Relaxed structures from a DFT study of the reaction Cl* + H* → HCl(g) (recombinative desorption) at two neighbouring rebonded atoms at a step's foot (Ge-Cl and Ge-H) on otherwise clean Si(001)-2×1 with rebonded SB steps

They can include metastable forms and reference structures, such as a clean host or a free molecule. Learned potentials proposed many of the starting structures, and made any amorphous part.

A slab (ClGe2H65Si202), relaxed in r2SCAN+rVV10 with the first 128 atoms held:
270
Lattice="15.3748 0 0 0 30.7495 0 0 0 22.5" pbc="T T F"
H 1.922 0.789 6
H 5.766 0.789 6
H 9.609 0.789 6
H 13.453 0.789 6
H 1.922 3.055 6
H 5.766 3.055 6
H 9.609 3.055 6
H 13.453 3.055 6
H 1.922 4.633 6
H 5.766 4.633 6
H 9.609 4.633 6
H 13.453 4.633 6
H 1.922 6.899 6
H 5.766 6.899 6
H 9.609 6.899 6
H 13.453 6.899 6
H 1.922 8.476 6
H 5.766 8.476 6
H 9.609 8.476 6
H 13.453 8.476 6
H 1.922 10.742 6
H 5.766 10.742 6
H 9.609 10.742 6
H 13.453 10.742 6
H 1.922 12.32 6
H 5.766 12.32 6
H 9.609 12.32 6
H 13.453 12.32 6
H 1.922 14.586 6
H 5.766 14.586 6
H 9.609 14.586 6
H 13.453 14.586 6
H 1.922 16.164 6
H 5.766 16.164 6
H 9.609 16.164 6
H 13.453 16.164 6
H 1.922 18.43 6
H 5.766 18.43 6
H 9.609 18.43 6
H 13.453 18.43 6
H 1.922 20.007 6
H 5.766 20.007 6
H 9.609 20.007 6
H 13.453 20.007 6
H 1.922 22.273 6
H 5.766 22.273 6
H 9.609 22.273 6
H 13.453 22.273 6
H 1.922 23.851 6
H 5.766 23.851 6
H 9.609 23.851 6
H 13.453 23.851 6
H 1.922 26.117 6
H 5.766 26.117 6
H 9.609 26.117 6
H 13.453 26.117 6
H 1.922 27.695 6
H 5.766 27.695 6
H 9.609 27.695 6
H 13.453 27.695 6
H 1.922 29.961 6
H 5.766 29.961 6
H 9.609 29.961 6
H 13.453 29.961 6
Si 1.922 1.922 6.968
Si 5.766 1.922 6.968
Si 9.609 1.922 6.968
Si 13.453 1.922 6.968
Si 1.922 5.766 6.968
Si 5.766 5.766 6.968
Si 9.609 5.766 6.968
Si 13.453 5.766 6.968
Si 1.922 9.609 6.968
Si 5.766 9.609 6.968
Si 9.609 9.609 6.968
Si 13.453 9.609 6.968
Si 1.922 13.453 6.968
Si 5.766 13.453 6.968
Si 9.609 13.453 6.968
Si 13.453 13.453 6.968
Si 1.922 17.297 6.968
Si 5.766 17.297 6.968
Si 9.609 17.297 6.968
Si 13.453 17.297 6.968
Si 1.922 21.14 6.968
Si 5.766 21.14 6.968
Si 9.609 21.14 6.968
Si 13.453 21.14 6.968
Si 1.922 24.984 6.968
Si 5.766 24.984 6.968
Si 9.609 24.984 6.968
Si 13.453 24.984 6.968
Si 1.922 28.828 6.968
Si 5.766 28.828 6.968
Si 9.609 28.828 6.968
Si 13.453 28.828 6.968
Si 0 1.922 8.327
Si 3.844 1.922 8.327
Si 7.687 1.922 8.327
Si 11.531 1.922 8.327
Si 0 5.766 8.327
Si 3.844 5.766 8.327
Si 7.687 5.766 8.327
Si 11.531 5.766 8.327
Si 0 9.609 8.327
Si 3.844 9.609 8.327
Si 7.687 9.609 8.327
Si 11.531 9.609 8.327
Si 0 13.453 8.327
Si 3.844 13.453 8.327
Si 7.687 13.453 8.327
Si 11.531 13.453 8.327
Si 0 17.297 8.327
Si 3.844 17.297 8.327
Si 7.687 17.297 8.327
Si 11.531 17.297 8.327
Si 0 21.14 8.327
Si 3.844 21.14 8.327
Si 7.687 21.14 8.327
Si 11.531 21.14 8.327
Si 0 24.984 8.327
Si 3.844 24.984 8.327
Si 7.687 24.984 8.327
Si 11.531 24.984 8.327
Si 0 28.828 8.327
Si 3.844 28.828 8.327
Si 7.687 28.828 8.327
Si 11.531 28.828 8.327
Si 3.844 3.834 9.616
Si 11.532 3.833 9.616
Si 0 3.854 9.615
Si 7.689 3.853 9.616
Si 3.844 11.53 9.626
Si 7.688 11.526 9.616
Si 11.562 11.523 9.609
Si 15.355 11.515 9.623
Si 3.828 26.908 9.617
Si 7.637 26.922 9.618
Si 11.515 26.906 9.619
Si 15.325 26.923 9.619
Si 3.87 15.378 9.671
Si 7.67 15.377 9.672
Si 11.555 15.373 9.677
Si 15.357 15.373 9.679
Si 3.875 19.217 9.713
Si 7.651 19.219 9.717
Si 11.557 19.219 9.71
Si 15.345 19.222 9.713
Si 3.882 23.063 9.671
Si 7.685 23.06 9.676
Si 11.575 23.065 9.667
Si 15.372 23.062 9.673
Si 3.833 7.702 9.793
Si 7.685 7.708 9.778
Si 11.534 7.702 9.796
Si 15.371 7.709 9.783
Si 0.003 30.736 9.792
Si 3.846 30.724 9.783
Si 7.69 30.736 9.792
Si 11.533 30.723 9.783
Si 1.922 3.842 10.938
Si 5.767 3.841 10.939
Si 9.61 3.835 10.94
Si 13.454 3.843 10.94
Si 1.911 11.493 10.921
Si 9.632 11.462 10.871
Si 5.766 11.581 10.946
Si 1.887 26.946 10.887
Si 9.571 26.934 10.887
Si 13.454 11.547 10.959
Si 9.608 15.349 10.969
Si 1.932 15.356 10.968
Si 1.925 19.22 11.011
Si 9.606 19.217 11.011
Si 1.943 23.081 10.965
Si 9.64 23.076 10.959
Si 5.725 26.866 10.97
Si 13.413 26.868 10.972
Si 5.771 15.428 11.077
Si 13.457 15.389 11.089
Si 5.786 23.026 11.079
Si 13.476 23.033 11.077
Si 1.911 7.732 11.237
Si 5.762 7.729 11.216
Si 9.597 7.708 11.222
Si 13.46 7.757 11.235
Si 5.759 19.218 11.195
Si 13.448 19.228 11.176
Si 1.932 30.702 11.227
Si 5.762 30.685 11.225
Si 9.618 30.696 11.226
Si 13.45 30.687 11.226
Si 1.907 13.398 12.229
Si 9.616 13.362 12.186
Si 9.605 25.039 12.209
Si 1.916 25.05 12.204
Si 5.786 13.465 12.343
Si 1.936 17.269 12.314
Si 9.598 17.262 12.319
Si 1.941 21.17 12.315
Si 9.629 21.169 12.31
Si 13.462 13.421 12.366
Si 5.791 24.984 12.356
Si 13.481 24.988 12.362
Si 2.029 2.008 12.456
Si 5.664 1.999 12.453
Si 9.718 2.001 12.459
Si 13.35 2 12.454
Si 1.809 5.672 12.461
Si 5.871 5.676 12.462
Si 9.498 5.663 12.461
Si 13.557 5.686 12.454
Si 5.739 9.81 12.499
Si 9.605 9.777 12.485
Si 13.545 9.83 12.53
Si 13.455 17.261 12.535
Si 1.842 28.645 12.538
Si 9.524 28.638 12.537
Si 1.795 9.775 12.583
Si 5.768 17.26 12.584
Si 5.756 21.185 12.562
Si 13.441 21.191 12.558
Si 5.869 28.624 12.552
Si 13.557 28.628 12.553
Si -0.001 2.899 13.192
Si 7.689 2.897 13.191
Si 3.841 4.783 13.191
Si 11.534 4.781 13.19
Si 3.848 27.733 13.346
Si 11.534 27.735 13.339
Si 3.772 10.724 13.387
Si 0.025 12.916 13.629
Si 11.494 13.001 13.599
Si 3.808 13.168 13.58
Si 7.756 13.181 13.596
Si 3.803 25.281 13.573
Si 11.49 25.291 13.575
Si 0.04 25.508 13.615
Si 7.724 25.484 13.616
Ge 11.537 10.474 13.744
Ge 7.687 10.635 13.717
Si 0.095 17.131 13.799
Si 3.736 17.099 13.834
Si 7.8 17.144 13.848
Si 11.44 17.18 13.801
Si 0.099 21.316 13.797
Si 7.795 21.262 13.789
Si 3.737 21.352 13.838
Si 11.431 21.432 13.839
Si 3.847 2.555 13.9
Si 11.536 2.552 13.904
Si 7.685 5.122 13.914
Si 15.367 5.127 13.908
Si 15.357 10.424 13.984
Si 0.029 27.998 13.987
Si 7.715 27.983 13.988
Si 0.941 14.937 14.405
Si 10.565 15.016 14.444
Si 0.968 23.498 14.411
Si 8.632 23.466 14.42
Si 10.644 19.303 14.535
Si 0.907 19.224 14.568
Si 3.131 19.224 14.757
Si 8.425 19.227 14.861
Si 3.171 15.026 15.011
Si 8.348 15.067 14.988
Si 3.191 23.424 15.033
Si 10.863 23.462 15.069
H 11.5 10.002 15.204
Cl 7.698 9.827 15.751

A slab (ClGe2H65Si202), relaxed in r2SCAN+rVV10 with the first 128 atoms held:
270
Lattice="15.3748 0 0 0 30.7495 0 0 0 22.5" pbc="T T F"
H 1.922 0.789 6
H 5.766 0.789 6
H 9.609 0.789 6
H 13.453 0.789 6
H 1.922 3.055 6
H 5.766 3.055 6
H 9.609 3.055 6
H 13.453 3.055 6
H 1.922 4.633 6
H 5.766 4.633 6
H 9.609 4.633 6
H 13.453 4.633 6
H 1.922 6.899 6
H 5.766 6.899 6
H 9.609 6.899 6
H 13.453 6.899 6
H 1.922 8.476 6
H 5.766 8.476 6
H 9.609 8.476 6
H 13.453 8.476 6
H 1.922 10.742 6
H 5.766 10.742 6
H 9.609 10.742 6
H 13.453 10.742 6
H 1.922 12.32 6
H 5.766 12.32 6
H 9.609 12.32 6
H 13.453 12.32 6
H 1.922 14.586 6
H 5.766 14.586 6
H 9.609 14.586 6
H 13.453 14.586 6
H 1.922 16.164 6
H 5.766 16.164 6
H 9.609 16.164 6
H 13.453 16.164 6
H 1.922 18.43 6
H 5.766 18.43 6
H 9.609 18.43 6
H 13.453 18.43 6
H 1.922 20.007 6
H 5.766 20.007 6
H 9.609 20.007 6
H 13.453 20.007 6
H 1.922 22.273 6
H 5.766 22.273 6
H 9.609 22.273 6
H 13.453 22.273 6
H 1.922 23.851 6
H 5.766 23.851 6
H 9.609 23.851 6
H 13.453 23.851 6
H 1.922 26.117 6
H 5.766 26.117 6
H 9.609 26.117 6
H 13.453 26.117 6
H 1.922 27.695 6
H 5.766 27.695 6
H 9.609 27.695 6
H 13.453 27.695 6
H 1.922 29.961 6
H 5.766 29.961 6
H 9.609 29.961 6
H 13.453 29.961 6
Si 1.922 1.922 6.968
Si 5.766 1.922 6.968
Si 9.609 1.922 6.968
Si 13.453 1.922 6.968
Si 1.922 5.766 6.968
Si 5.766 5.766 6.968
Si 9.609 5.766 6.968
Si 13.453 5.766 6.968
Si 1.922 9.609 6.968
Si 5.766 9.609 6.968
Si 9.609 9.609 6.968
Si 13.453 9.609 6.968
Si 1.922 13.453 6.968
Si 5.766 13.453 6.968
Si 9.609 13.453 6.968
Si 13.453 13.453 6.968
Si 1.922 17.297 6.968
Si 5.766 17.297 6.968
Si 9.609 17.297 6.968
Si 13.453 17.297 6.968
Si 1.922 21.14 6.968
Si 5.766 21.14 6.968
Si 9.609 21.14 6.968
Si 13.453 21.14 6.968
Si 1.922 24.984 6.968
Si 5.766 24.984 6.968
Si 9.609 24.984 6.968
Si 13.453 24.984 6.968
Si 1.922 28.828 6.968
Si 5.766 28.828 6.968
Si 9.609 28.828 6.968
Si 13.453 28.828 6.968
Si 0 1.922 8.327
Si 3.844 1.922 8.327
Si 7.687 1.922 8.327
Si 11.531 1.922 8.327
Si 0 5.766 8.327
Si 3.844 5.766 8.327
Si 7.687 5.766 8.327
Si 11.531 5.766 8.327
Si 0 9.609 8.327
Si 3.844 9.609 8.327
Si 7.687 9.609 8.327
Si 11.531 9.609 8.327
Si 0 13.453 8.327
Si 3.844 13.453 8.327
Si 7.687 13.453 8.327
Si 11.531 13.453 8.327
Si 0 17.297 8.327
Si 3.844 17.297 8.327
Si 7.687 17.297 8.327
Si 11.531 17.297 8.327
Si 0 21.14 8.327
Si 3.844 21.14 8.327
Si 7.687 21.14 8.327
Si 11.531 21.14 8.327
Si 0 24.984 8.327
Si 3.844 24.984 8.327
Si 7.687 24.984 8.327
Si 11.531 24.984 8.327
Si 0 28.828 8.327
Si 3.844 28.828 8.327
Si 7.687 28.828 8.327
Si 11.531 28.828 8.327
Si 0 3.834 9.616
Si 7.687 3.833 9.616
Si 3.844 3.854 9.615
Si 11.529 3.853 9.616
Si 0 11.53 9.624
Si 3.866 11.516 9.622
Si 7.659 11.521 9.61
Si 11.533 11.525 9.615
Si 0.015 26.907 9.617
Si 3.894 26.922 9.619
Si 7.703 26.906 9.618
Si 11.581 26.922 9.617
Si 3.863 15.373 9.679
Si 7.666 15.373 9.678
Si 11.549 15.378 9.672
Si 15.348 15.378 9.673
Si 3.873 19.221 9.714
Si 7.661 19.219 9.71
Si 11.566 19.219 9.717
Si 15.341 19.217 9.713
Si 3.849 23.062 9.674
Si 7.644 23.065 9.666
Si 11.535 23.06 9.676
Si 15.337 23.063 9.671
Si 0.007 7.704 9.794
Si 3.844 7.707 9.78
Si 7.685 7.703 9.797
Si 11.535 7.706 9.776
Si 3.841 30.737 9.793
Si 7.686 30.724 9.783
Si 11.529 30.736 9.793
Si 15.373 30.724 9.783
Si 1.923 3.843 10.938
Si 5.766 3.843 10.941
Si 9.608 3.835 10.94
Si 13.451 3.842 10.938
Si 1.934 11.496 10.915
Si 9.588 11.461 10.871
Si 13.455 11.58 10.944
Si 1.957 26.946 10.886
Si 9.647 26.934 10.886
Si 5.767 11.549 10.963
Si 9.612 15.347 10.972
Si 1.914 15.356 10.967
Si 1.916 19.22 11.011
Si 9.611 19.217 11.012
Si 1.902 23.081 10.963
Si 9.579 23.076 10.957
Si 5.806 26.869 10.972
Si 13.493 26.866 10.969
Si 5.763 15.391 11.088
Si 13.446 15.428 11.081
Si 5.744 23.033 11.077
Si 13.433 23.024 11.08
Si 1.93 7.732 11.234
Si 5.754 7.747 11.23
Si 9.626 7.706 11.221
Si 13.452 7.736 11.221
Si 5.772 19.229 11.177
Si 13.457 19.218 11.193
Si 1.912 30.703 11.227
Si 5.769 30.689 11.227
Si 9.601 30.699 11.227
Si 13.456 30.687 11.226
Si 1.938 13.398 12.229
Si 9.599 13.36 12.186
Si 9.611 25.04 12.209
Si 1.929 25.05 12.204
Si 13.427 13.461 12.341
Si 1.908 17.268 12.314
Si 9.619 17.261 12.321
Si 1.902 21.171 12.313
Si 9.589 21.17 12.307
Si 5.758 13.425 12.37
Si 5.74 24.988 12.361
Si 13.428 24.983 12.354
Si 1.816 2.011 12.457
Si 5.871 2.002 12.456
Si 9.499 2.004 12.461
Si 13.555 2.002 12.455
Si 2.035 5.674 12.46
Si 5.66 5.683 12.457
Si 9.72 5.662 12.461
Si 13.345 5.678 12.46
Si 5.639 9.816 12.52
Si 9.656 9.774 12.48
Si 13.452 9.82 12.509
Si 5.765 17.262 12.536
Si 2.002 28.645 12.536
Si 9.692 28.639 12.534
Si 2.041 9.778 12.575
Si 13.45 17.263 12.583
Si 5.779 21.191 12.558
Si 13.461 21.183 12.564
Si 5.663 28.63 12.552
Si 13.35 28.625 12.551
Si 3.846 2.902 13.193
Si 11.529 2.898 13.193
Si 0.002 4.79 13.191
Si 7.685 4.784 13.195
Si 7.685 27.734 13.338
Si 15.371 27.732 13.342
Si 0.061 10.719 13.381
Si 3.819 12.918 13.629
Si 7.725 13.029 13.607
Si 11.459 13.141 13.592
Si 0.031 13.167 13.576
Si 0.039 25.278 13.571
Si 7.727 25.293 13.578
Si 3.806 25.508 13.615
Si 11.494 25.481 13.614
Ge 7.679 10.479 13.674
Ge 11.53 10.612 13.779
Si 0.108 17.118 13.834
Si 3.75 17.131 13.8
Si 11.419 17.15 13.849
Si 7.779 17.19 13.807
Si 0.107 21.336 13.837
Si 3.746 21.322 13.794
Si 11.421 21.261 13.788
Si 7.79 21.433 13.839
Si 7.683 2.553 13.911
Si 15.372 2.562 13.9
Si 3.85 5.129 13.911
Si 11.534 5.124 13.915
Si 3.847 10.425 13.989
Si 3.813 27.998 13.984
Si 11.502 27.98 13.978
Si 2.904 14.939 14.404
Si 2.875 23.499 14.408
Si 10.583 23.465 14.419
Si 8.656 15.035 14.453
Si 2.913 19.227 14.541
Si 8.582 19.308 14.54
Si 0.694 19.225 14.821
Si 10.8 19.23 14.879
Si 0.671 15.034 14.993
Si 10.876 15.059 14.958
Si 0.651 23.417 15.026
Si 8.351 23.463 15.074
H 11.532 10.052 15.207
Cl 7.743 9.725 15.727
